Relaxed point defects in CuAlO2 (P63/mmc)

Each is one defect in a periodic cell, named by the atoms that it adds and removes. Nearby atoms may have rearranged, and its site needn't be the most stable one. Unless it was free, the lattice is the bulk crystal's, which may come from another functional.

Cu in place of one O atom (Al24Cu25O47, charge -2, atomic moments summing to 0.8 μB), loosely relaxed in r2SCAN:
96
Lattice="8.5348 4.9276 0 0 9.8552 0 0 0 11.2957" pbc="T T T"
Al 0.003 0.094 0.074
O 2.876 1.701 0.903
O 7.073 4.129 0.928
O 1.424 4.203 0.921
O 4.254 4.164 0.935
O 2.844 6.622 0.93
O 5.647 6.624 0.901
O 1.462 9.047 0.92
O 4.276 9.093 0.935
O 7.096 9.152 0.911
O 5.687 11.56 0.931
O 8.534 11.56 0.931
Cu 8.523 6.959 1.678
Cu 2.411 1.613 2.793
Cu 1.366 4.028 2.796
Cu 4.271 4.127 2.799
Cu 0.004 6.605 2.802
Cu 2.819 6.602 2.793
Cu 6.143 6.558 2.791
Cu 1.535 8.939 2.817
Cu 7.16 8.946 2.792
Cu 4.266 9.061 2.797
Cu 5.716 11.526 2.793
Cu 7.01 13.885 2.817
Cu 0.026 0.759 3.337
O 2.824 1.633 4.716
O 1.417 4.096 4.685
O 4.265 4.099 4.666
O 0.002 6.577 4.679
O 2.849 6.562 4.658
O 5.714 6.558 4.717
O 1.424 9.013 4.746
O 4.273 9.027 4.663
O 7.118 9.028 4.689
O 5.691 11.494 4.656
O 7.116 13.947 4.735
O 0.001 1.64 5.003
Al 0 4.93 5.621
Al 2.841 4.924 5.611
Al 5.681 4.922 5.642
Al 1.432 7.382 5.643
Al 4.281 7.376 5.607
Al 2.857 9.847 5.642
Al 5.697 9.852 5.611
Al 4.257 12.304 5.606
Al 7.107 12.311 5.64
Al 1.433 2.463 5.707
Al 7.105 7.392 5.703
Al 0.003 9.845 5.825
O 2.856 3.297 6.597
O 0.003 3.36 6.645
O 4.249 5.739 6.584
O 1.431 5.755 6.583
O 2.874 8.187 6.589
O 5.682 8.223 6.595
O 4.29 10.668 6.579
O 7.107 10.684 6.581
O 5.666 13.117 6.59
O 8.534 13.104 6.648
O 7.05 5.702 6.694
O 1.492 10.63 6.693
Cu 2.869 3.339 8.447
Cu 5.66 3.292 8.448
Cu 1.431 5.784 8.444
Cu 4.247 5.773 8.444
Cu 2.882 8.221 8.448
Cu 5.659 8.271 8.446
Cu 4.295 10.696 8.444
Cu 7.098 10.716 8.442
Cu 0 3.445 8.457
Cu 7.045 5.713 8.514
Cu 1.489 10.64 8.511
Cu 8.53 13.149 8.5
O 1.422 0.864 10.332
O 5.671 3.341 10.306
O 2.847 3.356 10.299
O 1.423 5.821 10.306
O 4.255 5.799 10.304
O 7.113 5.793 10.336
O 2.861 8.265 10.307
O 5.681 8.285 10.3
O 8.533 8.317 10.275
O 4.273 10.734 10.308
O 7.109 10.758 10.303
O 8.533 13.21 10.34
Al 1.429 2.526 11.209
Al 7.095 7.462 11.215
Al 4.263 2.522 11.285
Al 2.844 4.993 11.275
Al 5.679 4.989 11.289
Al 4.266 7.448 11.284
Al 1.425 7.454 11.266
Al 2.851 9.914 11.291
Al 5.685 9.927 11.271
Al 8.529 9.93 11.275
Al 7.108 12.385 11.268
